Relaxed structures from a DFT study of these cases:
- Ta in place of one Mo atom 0.1 Å below the Mo/Si-terminated tetragonal MoSi2(110) surface
- Ta in place of one Mo atom 2.3 Å below the Mo/Si-terminated tetragonal MoSi2(110) surface
- Ta in place of one Mo atom 4.6 Å below the Mo/Si-terminated tetragonal MoSi2(110) surface

They can include metastable forms, forms that only their symmetry keeps from distorting, and reference structures, such as a clean host or a free molecule. Many lattices were held, and may come from another functional. Learned potentials proposed many of the starting structures, and made any amorphous part.

A slab (17 Mo, 36 Si and 1 Ta atoms), relaxed in rev-vdW-DF2 with the first 18 atoms held:
54
Lattice="7.8727 0 0 -3.9298 6.8142 0 0 0 24.9" pbc="T T F"
Si -0.647 1.121 5.5
Mo 1.969 1.136 5.5
Si 4.585 1.15 5.5
Mo -1.965 3.407 5.5
Si 0.651 3.421 5.5
Si 3.292 3.393 5.5
Si -3.283 5.693 5.5
Si -0.642 5.664 5.5
Mo 1.974 5.678 5.5
Mo 0 0 7.773
Si 2.616 0.014 7.773
Si -1.318 2.286 7.773
Si 1.322 2.257 7.773
Mo 3.938 2.271 7.773
Si -2.612 4.529 7.773
Mo 0.004 4.543 7.773
Si 2.62 4.557 7.773
Si 1.327 6.8 7.773
Si -0.649 1.125 10.049
Mo 1.97 1.136 10.038
Si 4.587 1.147 10.048
Si 0.653 3.418 10.049
Si 3.29 3.396 10.048
Mo 5.907 3.407 10.038
Si -3.281 5.69 10.048
Si -0.645 5.667 10.049
Mo 1.974 5.678 10.037
Mo 0.007 0.004 12.309
Si 2.62 0.009 12.322
Si 1.32 2.263 12.322
Mo 3.938 2.271 12.307
Si 6.557 2.279 12.322
Mo -0.003 4.538 12.309
Si 2.626 4.547 12.316
Si 5.257 4.534 12.321
Si 1.321 6.81 12.316
Mo 1.973 5.678 14.526
Mo 1.975 1.139 14.578
Si 7.221 1.119 14.605
Si 4.58 1.157 14.622
Si 0.655 3.424 14.605
Si 3.296 3.385 14.621
Mo 5.902 3.403 14.577
Si -0.638 5.667 14.605
Si 4.585 5.69 14.606
Mo 0.026 4.555 16.75
Si 2.603 4.587 16.814
Si 1.344 6.769 16.813
Mo 3.921 6.801 16.75
Si 1.285 2.227 16.884
Si -1.282 2.315 16.884
Ta 3.938 2.271 16.925
Si -2.568 4.545 16.884
Si -1.358 6.811 16.884

A slab (17 Mo, 36 Si and 1 Ta atoms), relaxed in rev-vdW-DF2 with the first 18 atoms held:
54
Lattice="7.8727 0 0 -3.9298 6.8142 0 0 0 24.9" pbc="T T F"
Si -0.647 1.121 5.5
Mo 1.969 1.136 5.5
Si 4.585 1.15 5.5
Mo -1.965 3.407 5.5
Si 0.651 3.421 5.5
Si 3.292 3.393 5.5
Si -3.283 5.693 5.5
Si -0.642 5.664 5.5
Mo 1.974 5.678 5.5
Mo 0 0 7.773
Si 2.616 0.014 7.773
Si -1.318 2.286 7.773
Si 1.322 2.257 7.773
Mo 3.938 2.271 7.773
Si -2.612 4.529 7.773
Mo 0.004 4.543 7.773
Si 2.62 4.557 7.773
Si 1.327 6.8 7.773
Mo 1.971 1.137 10.039
Mo -1.965 3.407 10.036
Mo 1.972 5.678 10.039
Si -0.649 1.125 10.051
Si 4.587 1.146 10.05
Si 0.653 3.418 10.05
Si 3.289 3.397 10.05
Si -3.281 5.689 10.051
Si -0.645 5.668 10.05
Mo 0 0 12.304
Si 2.619 0.007 12.324
Si -1.312 2.275 12.312
Si 1.318 2.263 12.324
Mo 3.94 2.272 12.307
Si -2.618 4.54 12.312
Mo 0.003 4.542 12.308
Si 2.625 4.551 12.324
Si 1.324 6.807 12.324
Si -0.643 1.115 14.619
Mo 1.978 1.141 14.566
Si 4.572 1.135 14.622
Ta -1.965 3.407 14.619
Si 0.672 3.425 14.623
Si 3.272 3.389 14.622
Si -3.287 5.7 14.619
Si -0.629 5.68 14.622
Mo 1.965 5.674 14.566
Mo 0 0 16.781
Mo 3.926 2.264 16.792
Mo 0.018 4.55 16.792
Si 2.602 0.029 16.87
Si 1.329 2.238 16.87
Si 2.615 4.577 16.87
Si 1.341 6.785 16.87
Si -1.323 2.293 16.966
Si -2.607 4.521 16.966

A slab (17 Mo, 36 Si and 1 Ta atoms), relaxed in rev-vdW-DF2 with the first 18 atoms held:
54
Lattice="7.8727 0 0 -3.9298 6.8142 0 0 0 24.9" pbc="T T F"
Si -0.647 1.121 5.5
Mo 1.969 1.136 5.5
Si 4.585 1.15 5.5
Mo -1.965 3.407 5.5
Si 0.651 3.421 5.5
Si 3.292 3.393 5.5
Si -3.283 5.693 5.5
Si -0.642 5.664 5.5
Mo 1.974 5.678 5.5
Mo 0 0 7.773
Si 2.616 0.014 7.773
Si -1.318 2.286 7.773
Si 1.322 2.257 7.773
Mo 3.938 2.271 7.773
Si -2.612 4.529 7.773
Mo 0.004 4.543 7.773
Si 2.62 4.557 7.773
Si 1.327 6.8 7.773
Mo 1.964 1.133 10.037
Si 4.591 1.14 10.038
Mo -1.959 3.411 10.038
Si 3.286 3.403 10.039
Mo 1.974 5.679 10.033
Si -0.649 1.125 10.058
Si 0.654 3.418 10.058
Si -3.281 5.689 10.057
Si -0.644 5.668 10.058
Mo 0.005 0.003 12.327
Si -1.296 2.282 12.338
Si 1.302 2.263 12.338
Ta 3.939 2.272 12.33
Si -2.604 4.55 12.338
Mo 0 4.541 12.327
Si 2.621 4.558 12.339
Si -1.32 6.809 12.338
Si 1.328 6.801 12.338
Mo 1.963 1.133 14.601
Si 7.225 1.119 14.635
Mo -1.959 3.412 14.601
Si 0.652 3.425 14.636
Si -0.639 5.665 14.635
Mo 1.973 5.679 14.603
Si 4.586 5.695 14.636
Si 4.584 1.153 14.658
Si 3.293 3.392 14.657
Mo 0 0.001 16.797
Mo 3.938 2.272 16.817
Mo 0.003 4.543 16.797
Si 2.605 0.032 16.898
Si 1.331 2.241 16.898
Si -1.328 2.304 16.898
Si -2.602 4.513 16.899
Si 2.609 4.576 16.896
Si 1.337 6.782 16.898
